Relaxed crystal structures

Nb5Si3B (P63/mcm), relaxed in PBEsol:
{"group": "P6_3/mcm", "cell": {"a": 7.597, "c": 5.231}, "sites": [["Nb", "4d", "1/3", "2/3", 0], ["Nb", "6g", 0.2475, 0, 0.25], ["Si", "6g", 0.5984, 0, 0.25], ["B", "2b", 0, 0, 0]]}

Nb2Mo3Ga3 (P63/mcm), relaxed in r2SCAN:
{"group": "P6_3/mcm", "cell": {"a": 7.538, "c": 5.177}, "sites": [["Mo", "6g", 0.2402, 0, 0.25], ["Nb", "4d", "1/3", "2/3", 0], ["Ga", "6g", 0.6079, 0, 0.25]]}

Nb5Ga4 (P63/mcm), relaxed in LDA:
{"group": "P6_3/mcm", "cell": {"a": 7.85, "c": 5.347}, "sites": [["Nb", "4d", "1/3", "2/3", 0], ["Nb", "6g", 0.2808, 0, 0.25], ["Ga", "2b", 0, 0, 0], ["Ga", "6g", 0.6166, 0, 0.25]]}
